Relaxed structures: Pnma Ni2Si(001) on Fm-3m MgO(100)

4 cells of Ni2Si(001) on 8 of MgO(100), with [1-10] along [011]; the film is strained by +0.6% and −4.2% in the plane and +1.5% along its normal. The learned potential PET-MAD placed the film on the substrate, for up to three pairs of terminations. DFT then relaxed up to 6 Å on each side of the interface, with the rest of the substrate held and the rest of the film rigid, and the same atoms of each slab alone.

The interface (72 Mg, 64 Ni, 72 O and 32 Si atoms), relaxed in r2SCAN+rVV10:
240
Lattice="-5.9181 0 0 -2.9591 -11.8363 0 0 0 46.08" pbc="T T F"
O -7.4 -10.357 6.94
O -4.441 -10.357 6.94
O -7.4 -7.398 6.94
O -4.441 -7.398 6.94
O -4.441 -4.439 6.94
O -1.482 -4.439 6.94
O -4.441 -1.48 6.94
O -1.482 -1.48 6.94
Mg -5.921 -8.878 6.956
Mg -2.962 -8.878 6.956
Mg -5.921 -5.918 6.956
Mg -2.962 -5.918 6.956
Mg -5.921 -2.959 6.956
Mg -2.962 -2.959 6.956
Mg -2.962 0 6.956
Mg -0.003 0 6.956
Mg -7.4 -10.357 9.044
Mg -4.441 -10.357 9.044
Mg -7.4 -7.398 9.044
Mg -4.441 -7.398 9.044
Mg -4.441 -4.439 9.044
Mg -1.482 -4.439 9.044
Mg -4.441 -1.48 9.044
Mg -1.482 -1.48 9.044
O -5.921 -8.878 9.063
O -2.962 -8.878 9.063
O -5.921 -5.919 9.063
O -2.962 -5.919 9.063
O -5.921 -2.96 9.063
O -2.962 -2.96 9.063
O -2.962 -0.001 9.063
O -0.003 -0.001 9.063
Mg -5.92 -8.878 11.139
Mg -2.961 -8.878 11.139
Mg -5.92 -5.919 11.139
Mg -2.961 -5.919 11.139
Mg -5.92 -2.959 11.139
Mg -2.961 -2.959 11.139
Mg -2.961 0 11.139
Mg -0.002 0 11.139
O -7.399 -10.357 11.156
O -4.44 -10.357 11.156
O -7.399 -7.398 11.156
O -4.44 -7.398 11.156
O -4.44 -4.439 11.156
O -1.481 -4.439 11.156
O -4.44 -1.48 11.156
O -1.481 -1.48 11.156
Mg -7.398 -10.357 13.239
Mg -4.439 -10.357 13.239
O -5.918 -8.877 13.239
O -2.959 -8.877 13.239
Mg -7.398 -7.398 13.239
Mg -4.439 -7.398 13.239
O -5.918 -5.918 13.239
O -2.959 -5.918 13.239
Mg -4.439 -4.439 13.239
Mg -1.48 -4.439 13.239
O -5.918 -2.959 13.239
O -2.959 -2.959 13.239
Mg -4.439 -1.48 13.239
Mg -1.48 -1.48 13.239
O -2.959 0 13.239
O 0 0 13.239
O -7.398 -10.357 15.331
O -4.439 -10.357 15.331
Mg -5.918 -8.877 15.331
Mg -2.959 -8.877 15.331
O -7.398 -7.398 15.331
O -4.439 -7.398 15.331
Mg -5.918 -5.918 15.331
Mg -2.959 -5.918 15.331
O -4.439 -4.439 15.331
O -1.48 -4.439 15.331
Mg -5.918 -2.959 15.331
Mg -2.959 -2.959 15.331
O -4.439 -1.48 15.331
O -1.48 -1.48 15.331
Mg -2.959 0 15.331
Mg 0 0 15.331
Mg -7.398 -10.357 17.424
Mg -4.439 -10.357 17.424
O -5.918 -8.877 17.424
O -2.959 -8.877 17.424
Mg -7.398 -7.398 17.424
Mg -4.439 -7.398 17.424
O -5.918 -5.918 17.424
O -2.959 -5.918 17.424
Mg -4.439 -4.439 17.424
Mg -1.48 -4.439 17.424
O -5.918 -2.959 17.424
O -2.959 -2.959 17.424
Mg -4.439 -1.48 17.424
Mg -1.48 -1.48 17.424
O -2.959 0 17.424
O 0 0 17.424
O -7.405 -10.36 19.524
O -4.445 -10.357 19.526
Mg -5.922 -8.88 19.527
Mg -2.958 -8.878 19.524
O -7.392 -7.398 19.522
O -4.434 -7.402 19.524
Mg -5.91 -5.918 19.519
Mg -2.949 -5.921 19.525
O -4.431 -4.439 19.521
O -1.474 -4.438 19.518
Mg -5.918 -2.959 19.524
Mg -2.957 -2.959 19.519
O -4.444 -1.48 19.52
O -1.485 -1.478 19.524
Mg -2.97 0 19.525
Mg -0.007 -0.001 19.524
Mg -7.423 -10.361 21.628
Mg -4.462 -10.365 21.623
O -5.941 -8.886 21.634
O -2.945 -8.877 21.629
Mg -7.376 -7.396 21.624
Mg -4.424 -7.397 21.621
O -5.889 -5.913 21.608
O -2.935 -5.922 21.628
Mg -4.414 -4.436 21.607
Mg -1.464 -4.439 21.619
O -5.917 -2.96 21.626
O -2.954 -2.958 21.617
Mg -4.454 -1.485 21.624
Mg -1.493 -1.48 21.616
O -2.988 -0.002 21.636
O -0.026 -0.005 21.628
O -4.495 -10.373 23.66
Mg -3.013 -8.854 23.712
O -4.402 -7.386 23.667
Mg -5.853 -5.896 23.684
O -1.442 -4.439 23.656
Mg -2.935 -2.973 23.719
O -4.47 -1.489 23.662
Mg -6.004 -11.826 23.768
O -7.495 -10.362 23.843
Mg -5.886 -8.903 23.775
O -7.313 -7.386 23.791
Mg -2.889 -5.932 23.791
O -4.383 -4.437 23.764
Mg -5.919 -2.964 23.776
O -1.509 -1.496 23.798
Mg -0.051 -0.032 23.753
Ni -6.54 -7.269 25.825
Ni -4.291 -4.296 25.775
Ni -1.853 -1.367 25.798
Ni -8.338 -10.268 25.862
Si -4.527 -11.024 26.425
Si -3.918 -2.131 26.408
Si -6.226 -5.132 26.52
Si -2.476 -8.104 26.591
Ni -4.265 -6.637 26.835
Ni -6.31 -9.586 26.896
Ni -2.058 -3.661 26.853
Ni -5.65 -0.707 26.897
Ni -5.617 -3.177 27.6
Ni -3.293 -0.23 27.557
Ni -4.076 -9.144 27.662
Ni -1.972 -6.131 27.68
Si -5.846 -7.699 28.039
Si -3.702 -4.711 28.005
Si -1.42 -1.766 28.046
Si -7.999 -10.676 28.089
Ni -4.164 -11.405 28.791
Ni -7.865 -8.462 28.823
Ni -5.692 -5.505 28.786
Ni -3.464 -2.521 28.758
Ni -3.826 -6.982 29.326
Ni -1.614 -4.011 29.322
Ni -6.024 -9.945 29.364
Ni -5.3 -1.062 29.353
Si -3.245 -0.313 29.94
Si -3.986 -9.182 29.993
Si -1.786 -6.216 29.998
Si -5.48 -3.265 29.957
Ni -8.175 -10.599 30.402
Ni -5.958 -7.629 30.387
Ni -3.744 -4.677 30.371
Ni -1.525 -1.725 30.387
Ni -4.646 -11.029 31.236
Ni -2.423 -8.056 31.243
Ni -6.119 -5.092 31.23
Ni -3.903 -2.142 31.224
Si -6.603 -9.477 31.63
Si -4.384 -6.518 31.63
Si -2.165 -3.559 31.63
Si -5.864 -0.6 31.63
Ni -6.788 -11.68 32.29
Ni -4.569 -8.721 32.29
Ni -2.35 -5.762 32.29
Ni -6.049 -2.803 32.29
Ni -2.72 -10.201 32.879
Ni -6.419 -7.241 32.879
Ni -4.199 -4.282 32.879
Ni -1.98 -1.323 32.879
Si -4.753 -10.956 33.54
Si -2.534 -7.997 33.54
Si -6.233 -5.038 33.54
Si -4.014 -2.079 33.54
Ni -6.499 -9.544 33.951
Ni -4.28 -6.585 33.951
Ni -2.061 -3.626 33.951
Ni -5.76 -0.667 33.951
Ni -4.148 -9.089 34.765
Ni -1.929 -6.13 34.765
Ni -5.628 -3.171 34.765
Ni -3.408 -0.212 34.765
Si -8.119 -10.624 35.182
Si -5.899 -7.665 35.182
Si -3.68 -4.705 35.182
Si -1.461 -1.746 35.182
Ni -4.233 -11.383 35.842
Ni -7.932 -8.424 35.842
Ni -5.712 -5.465 35.842
Ni -3.493 -2.506 35.842
Ni -6.088 -9.905 36.375
Ni -3.868 -6.945 36.375
Ni -1.649 -3.986 36.375
Ni -5.348 -1.027 36.375
Si -4.044 -9.153 37.079
Si -1.825 -6.194 37.079
Si -5.524 -3.235 37.079
Si -3.304 -0.276 37.079
Ni -8.236 -10.554 37.525
Ni -6.017 -7.595 37.525
Ni -3.798 -4.636 37.525
Ni -1.578 -1.676 37.525
Ni -4.625 -11.05 38.299
Ni -2.405 -8.091 38.299
Ni -6.104 -5.132 38.299
Ni -3.885 -2.173 38.299
Si -6.562 -9.529 38.71
Si -4.343 -6.57 38.71
Si -2.124 -3.611 38.71
Si -5.823 -0.652 38.71
Ni -6.765 -11.709 39.235
Ni -4.545 -8.75 39.235
Ni -2.326 -5.791 39.235
Ni -6.025 -2.832 39.235

The strained slab of Pnma Ni2Si(001) alone (64 Ni and 32 Si atoms), relaxed in r2SCAN+rVV10:
96
Lattice="-5.9181 0 0 -2.9591 -11.8363 0 0 0 26.88" pbc="T T F"
Ni -2.635 -10.322 6.773
Ni -6.333 -7.363 6.773
Ni -4.114 -4.404 6.774
Ni -1.895 -1.444 6.773
Si -4.679 -11.079 7.24
Si -2.459 -8.12 7.24
Si -6.158 -5.161 7.24
Si -3.939 -2.202 7.24
Ni -6.413 -9.656 7.714
Ni -4.194 -6.697 7.714
Ni -1.974 -3.737 7.714
Ni -5.673 -0.778 7.714
Ni -4.109 -9.157 8.47
Ni -1.89 -6.198 8.47
Ni -5.589 -3.239 8.47
Ni -3.37 -0.28 8.47
Si -8.049 -10.711 8.927
Si -5.83 -7.752 8.927
Si -3.61 -4.794 8.927
Si -1.391 -1.834 8.927
Ni -4.19 -11.446 9.615
Ni -7.889 -8.487 9.615
Ni -5.67 -5.528 9.616
Ni -3.45 -2.569 9.616
Ni -6.032 -9.966 10.181
Ni -3.813 -7.007 10.181
Ni -1.593 -4.048 10.182
Ni -5.292 -1.089 10.181
Si -3.98 -9.222 10.815
Si -1.761 -6.263 10.815
Si -5.459 -3.303 10.815
Si -3.24 -0.344 10.815
Ni -8.162 -10.633 11.246
Ni -5.943 -7.674 11.246
Ni -3.724 -4.715 11.246
Ni -1.504 -1.756 11.246
Ni -4.615 -11.067 12.071
Ni -2.396 -8.108 12.071
Ni -6.095 -5.149 12.071
Ni -3.876 -2.19 12.071
Si -6.573 -9.526 12.483
Si -4.354 -6.567 12.483
Si -2.135 -3.608 12.483
Si -5.833 -0.648 12.483
Ni -6.758 -11.729 13.143
Ni -4.539 -8.77 13.143
Ni -2.32 -5.811 13.143
Ni -6.018 -2.851 13.143
Ni -2.689 -10.249 13.731
Ni -6.388 -7.29 13.731
Ni -4.169 -4.331 13.731
Ni -1.95 -1.372 13.731
Si -4.723 -11.004 14.392
Si -2.504 -8.045 14.392
Si -6.203 -5.086 14.392
Si -3.983 -2.127 14.392
Ni -6.469 -9.593 14.803
Ni -4.25 -6.634 14.803
Ni -2.03 -3.675 14.803
Ni -5.729 -0.716 14.803
Ni -4.118 -9.138 15.618
Ni -1.898 -6.179 15.618
Ni -5.597 -3.22 15.618
Ni -3.378 -0.261 15.618
Si -8.088 -10.672 16.035
Si -5.869 -7.713 16.035
Si -3.65 -4.754 16.035
Si -1.43 -1.795 16.035
Ni -4.202 -11.432 16.694
Ni -7.901 -8.473 16.694
Ni -5.682 -5.513 16.694
Ni -3.463 -2.554 16.694
Ni -6.058 -9.953 17.227
Ni -3.838 -6.994 17.227
Ni -1.619 -4.035 17.227
Ni -5.318 -1.076 17.227
Si -4.014 -9.201 17.931
Si -1.794 -6.242 17.931
Si -5.493 -3.283 17.931
Si -3.274 -0.324 17.931
Ni -8.206 -10.602 18.377
Ni -5.987 -7.643 18.377
Ni -3.767 -4.684 18.377
Ni -1.548 -1.725 18.377
Ni -4.594 -11.099 19.151
Ni -2.375 -8.14 19.151
Ni -6.074 -5.181 19.151
Ni -3.855 -2.222 19.151
Si -6.532 -9.578 19.563
Si -4.313 -6.619 19.563
Si -2.094 -3.659 19.563
Si -5.792 -0.7 19.563
Ni -6.734 -11.758 20.087
Ni -4.515 -8.799 20.087
Ni -2.296 -5.84 20.087
Ni -5.995 -2.881 20.087

The interface (72 Mg, 64 Ni, 72 O and 32 Si atoms), relaxed in r2SCAN+rVV10:
240
Lattice="-5.9181 0 0 -2.9591 -11.8363 0 0 0 46.08" pbc="T T F"
O -7.4 -10.357 6.954
O -4.441 -10.357 6.954
Mg -5.921 -8.878 6.97
Mg -2.962 -8.878 6.97
O -7.4 -7.398 6.954
O -4.441 -7.398 6.954
Mg -5.921 -5.918 6.97
Mg -2.962 -5.918 6.97
O -4.441 -4.439 6.954
O -1.482 -4.439 6.954
Mg -5.921 -2.959 6.97
Mg -2.962 -2.959 6.97
O -4.441 -1.48 6.954
O -1.482 -1.48 6.954
Mg -2.962 0 6.97
Mg -0.003 0 6.97
Mg -7.4 -10.357 9.058
Mg -4.441 -10.357 9.058
O -5.921 -8.878 9.077
O -2.962 -8.878 9.077
Mg -7.4 -7.398 9.058
Mg -4.441 -7.398 9.058
O -5.921 -5.919 9.077
O -2.962 -5.919 9.077
Mg -4.441 -4.439 9.058
Mg -1.482 -4.439 9.058
O -5.921 -2.96 9.077
O -2.962 -2.96 9.077
Mg -4.441 -1.48 9.058
Mg -1.482 -1.48 9.058
O -2.962 -0.001 9.077
O -0.003 -0.001 9.077
O -7.399 -10.357 11.17
O -4.44 -10.357 11.17
Mg -5.92 -8.878 11.153
Mg -2.961 -8.878 11.153
O -7.399 -7.398 11.17
O -4.44 -7.398 11.17
Mg -5.92 -5.919 11.153
Mg -2.961 -5.919 11.153
O -4.44 -4.439 11.17
O -1.481 -4.439 11.17
Mg -5.92 -2.959 11.153
Mg -2.961 -2.959 11.153
O -4.44 -1.48 11.17
O -1.481 -1.48 11.17
Mg -2.961 0 11.153
Mg -0.002 0 11.153
Mg -7.398 -10.357 13.253
Mg -4.439 -10.357 13.253
O -5.918 -8.877 13.253
O -2.959 -8.877 13.253
Mg -7.398 -7.398 13.253
Mg -4.439 -7.398 13.253
O -5.918 -5.918 13.253
O -2.959 -5.918 13.253
Mg -4.439 -4.439 13.253
Mg -1.48 -4.439 13.253
O -5.918 -2.959 13.253
O -2.959 -2.959 13.253
Mg -4.439 -1.48 13.253
Mg -1.48 -1.48 13.253
O -2.959 0 13.253
O 0 0 13.253
O -7.398 -10.357 15.345
O -4.439 -10.357 15.345
Mg -5.918 -8.877 15.345
Mg -2.959 -8.877 15.345
O -7.398 -7.398 15.345
O -4.439 -7.398 15.345
Mg -5.918 -5.918 15.345
Mg -2.959 -5.918 15.345
O -4.439 -4.439 15.345
O -1.48 -4.439 15.345
Mg -5.918 -2.959 15.345
Mg -2.959 -2.959 15.345
O -4.439 -1.48 15.345
O -1.48 -1.48 15.345
Mg -2.959 0 15.345
Mg 0 0 15.345
Mg -7.398 -10.357 17.438
Mg -4.439 -10.357 17.438
O -5.918 -8.877 17.438
O -2.959 -8.877 17.438
Mg -7.398 -7.398 17.438
Mg -4.439 -7.398 17.438
O -5.918 -5.918 17.438
O -2.959 -5.918 17.438
Mg -4.439 -4.439 17.438
Mg -1.48 -4.439 17.438
O -5.918 -2.959 17.438
O -2.959 -2.959 17.438
Mg -4.439 -1.48 17.438
Mg -1.48 -1.48 17.438
O -2.959 0 17.438
O 0 0 17.438
O -7.394 -10.358 19.534
O -4.434 -10.359 19.538
Mg -5.918 -8.879 19.536
Mg -2.959 -8.88 19.536
O -7.403 -7.4 19.537
O -4.442 -7.401 19.534
Mg -5.923 -5.922 19.535
Mg -2.965 -5.918 19.536
O -4.443 -4.444 19.535
O -1.481 -4.439 19.536
Mg -5.915 -2.959 19.537
Mg -2.959 -2.963 19.536
O -4.432 -1.479 19.534
O -1.475 -1.483 19.537
Mg -5.91 -0.003 19.535
Mg -2.954 -0.001 19.537
O -5.897 -11.835 21.639
Mg -7.387 -10.359 21.64
Mg -4.425 -10.362 21.627
O -5.918 -8.881 21.638
O -2.961 -8.881 21.643
Mg -7.414 -7.403 21.627
Mg -4.446 -7.402 21.639
O -5.939 -5.93 21.636
O -2.974 -5.92 21.639
Mg -4.461 -4.445 21.636
Mg -1.482 -4.442 21.634
O -5.896 -2.956 21.638
O -2.975 -2.971 21.633
Mg -4.415 -1.483 21.633
Mg -1.469 -1.483 21.636
O -5.899 -0.005 21.636
O -7.376 -10.357 23.674
Mg -5.917 -8.881 23.733
O -4.466 -7.404 23.672
Mg -2.995 -5.906 23.745
O -1.505 -4.452 23.672
Mg -2.927 -2.985 23.726
O -1.442 -1.471 23.674
Mg -5.875 -0.015 23.726
Mg -5.889 -11.826 23.783
O -4.404 -10.369 23.844
Mg -2.964 -8.884 23.788
Mg -5.949 -5.942 23.76
O -4.507 -4.437 23.837
Mg -5.94 -2.941 23.77
O -4.359 -1.501 23.832
O -7.436 -7.401 23.851
Ni -4.221 -10.445 25.939
Ni -7.7 -7.409 25.951
Ni -3.594 -1.578 26.018
Ni -5.39 -4.514 26.067
Si -8.385 -11.818 26.521
Si -6.089 -8.925 26.544
Si -3.76 -6.004 26.511
Si -1.724 -2.896 26.462
Ni -6.314 -11.147 27.118
Ni -4.012 -8.174 27.077
Ni -1.746 -5.116 27.065
Ni -5.601 -2.256 27.148
Ni -8.105 -9.635 27.538
Ni -5.825 -6.666 27.512
Ni -1.487 -0.756 27.528
Ni -3.633 -3.711 27.577
Si -4.278 -10.355 28.233
Si -2.014 -7.385 28.219
Si -5.72 -4.439 28.294
Si -3.54 -1.483 28.282
Ni -6.021 -8.92 28.8
Ni -3.779 -5.972 28.788
Ni -1.573 -3.012 28.776
Ni -5.303 -0.055 28.79
Ni -5.873 -11.447 29.537
Ni -3.636 -8.488 29.515
Ni -1.415 -5.542 29.517
Ni -5.125 -2.571 29.551
Si -7.632 -10.019 29.955
Si -5.396 -7.059 29.959
Si -3.168 -4.109 29.966
Si -0.975 -1.148 29.955
Ni -3.752 -10.772 30.607
Ni -7.445 -7.812 30.61
Ni -5.219 -4.862 30.62
Ni -3.005 -1.902 30.62
Ni -5.592 -9.296 31.227
Ni -3.37 -6.341 31.228
Ni -1.151 -3.386 31.223
Ni -4.853 -0.419 31.223
Si -5.775 -11.503 31.871
Si -3.556 -8.544 31.871
Si -7.255 -5.585 31.871
Si -5.035 -2.626 31.871
Ni -7.727 -9.955 32.282
Ni -5.508 -6.996 32.282
Ni -3.289 -4.037 32.282
Ni -1.07 -1.078 32.282
Ni -4.175 -10.392 33.101
Ni -1.955 -7.433 33.101
Ni -5.654 -4.474 33.101
Ni -3.435 -1.515 33.101
Si -8.346 -11.804 33.513
Si -6.127 -8.845 33.513
Si -3.908 -5.886 33.513
Si -1.689 -2.927 33.513
Ni -6.312 -11.048 34.173
Ni -4.093 -8.088 34.173
Ni -1.874 -5.13 34.173
Ni -5.573 -2.17 34.173
Ni -8.168 -9.567 34.715
Ni -5.949 -6.608 34.715
Ni -3.73 -3.648 34.715
Ni -1.51 -0.689 34.715
Si -4.263 -10.342 35.444
Si -2.043 -7.383 35.444
Si -5.742 -4.424 35.444
Si -3.523 -1.465 35.444
Ni -6.029 -8.901 35.807
Ni -3.81 -5.942 35.807
Ni -1.591 -2.982 35.807
Ni -5.29 -0.024 35.807
Ni -5.887 -11.422 36.63
Ni -3.667 -8.463 36.63
Ni -1.448 -5.504 36.63
Ni -5.147 -2.545 36.63
Si -7.679 -9.966 36.993
Si -5.46 -7.007 36.993
Si -3.24 -4.048 36.993
Si -1.021 -1.089 36.993
Ni -3.783 -10.743 37.868
Ni -7.481 -7.784 37.868
Ni -5.262 -4.825 37.868
Ni -3.043 -1.866 37.868
Ni -5.609 -9.274 38.215
Ni -3.39 -6.315 38.215
Ni -1.171 -3.356 38.215
Ni -4.87 -0.397 38.215
Si -5.81 -11.464 38.962
Si -3.591 -8.505 38.962
Si -7.29 -5.546 38.962
Si -5.07 -2.587 38.962
Ni -7.727 -9.967 39.189
Ni -5.508 -7.008 39.189
Ni -3.288 -4.049 39.189
Ni -1.069 -1.09 39.189

The strained slab of Pnma Ni2Si(001) alone (64 Ni and 32 Si atoms), relaxed in r2SCAN+rVV10:
96
Lattice="-5.9181 0 0 -2.9591 -11.8363 0 0 0 26.88" pbc="T T F"
Ni -4.124 -10.45 6.909
Ni -1.905 -7.491 6.909
Ni -5.603 -4.532 6.91
Ni -3.384 -1.573 6.91
Si -6.057 -8.942 7.145
Si -3.838 -5.983 7.145
Si -1.619 -3.024 7.145
Si -5.318 -0.065 7.145
Ni -6.26 -11.129 7.865
Ni -4.04 -8.17 7.865
Ni -1.821 -5.211 7.865
Ni -5.52 -2.252 7.865
Ni -8.084 -9.658 8.229
Ni -5.864 -6.699 8.23
Ni -3.645 -3.74 8.231
Ni -1.426 -0.781 8.23
Si -4.227 -10.395 9.103
Si -2.008 -7.436 9.103
Si -5.707 -4.477 9.103
Si -3.487 -1.518 9.103
Ni -6.015 -8.95 9.489
Ni -3.795 -5.991 9.489
Ni -1.576 -3.032 9.489
Ni -5.275 -0.072 9.489
Ni -5.865 -11.467 10.291
Ni -3.646 -8.508 10.291
Ni -1.427 -5.549 10.291
Ni -5.126 -2.59 10.291
Si -7.615 -10.046 10.694
Si -5.396 -7.087 10.694
Si -3.177 -4.128 10.694
Si -0.957 -1.169 10.694
Ni -3.728 -10.811 11.372
Ni -7.427 -7.852 11.372
Ni -5.208 -4.893 11.372
Ni -2.988 -1.933 11.372
Ni -5.581 -9.332 11.963
Ni -3.361 -6.373 11.963
Ni -1.142 -3.414 11.963
Ni -4.841 -0.455 11.963
Si -5.763 -11.538 12.62
Si -3.544 -8.579 12.62
Si -7.243 -5.62 12.62
Si -5.023 -2.66 12.62
Ni -7.715 -9.99 13.032
Ni -5.496 -7.031 13.032
Ni -3.277 -4.072 13.032
Ni -1.058 -1.113 13.032
Ni -4.163 -10.427 13.851
Ni -1.943 -7.468 13.851
Ni -5.642 -4.509 13.851
Ni -3.423 -1.55 13.851
Si -6.115 -8.88 14.262
Si -3.896 -5.92 14.262
Si -1.677 -2.962 14.262
Si -5.375 -0.002 14.262
Ni -6.3 -11.082 14.922
Ni -4.081 -8.123 14.922
Ni -1.862 -5.164 14.922
Ni -5.56 -2.205 14.922
Ni -8.156 -9.601 15.465
Ni -5.937 -6.643 15.465
Ni -3.717 -3.683 15.465
Ni -1.498 -0.724 15.465
Si -4.25 -10.377 16.193
Si -2.031 -7.418 16.193
Si -5.73 -4.459 16.193
Si -3.511 -1.5 16.193
Ni -6.017 -8.936 16.557
Ni -3.798 -5.976 16.557
Ni -1.579 -3.017 16.557
Ni -5.277 -0.058 16.557
Ni -5.875 -11.457 17.38
Ni -3.655 -8.498 17.38
Ni -1.436 -5.539 17.38
Ni -5.135 -2.58 17.38
Si -7.667 -10.001 17.742
Si -5.448 -7.042 17.742
Si -3.228 -4.083 17.742
Si -1.009 -1.124 17.742
Ni -3.771 -10.778 18.618
Ni -7.469 -7.819 18.618
Ni -5.25 -4.86 18.618
Ni -3.031 -1.901 18.618
Ni -5.597 -9.309 18.965
Ni -3.378 -6.35 18.965
Ni -1.159 -3.391 18.965
Ni -4.857 -0.432 18.965
Si -5.798 -11.499 19.712
Si -3.579 -8.54 19.712
Si -7.277 -5.581 19.712
Si -5.058 -2.622 19.712
Ni -7.715 -10.002 19.939
Ni -5.496 -7.043 19.939
Ni -3.276 -4.084 19.939
Ni -1.057 -1.125 19.939
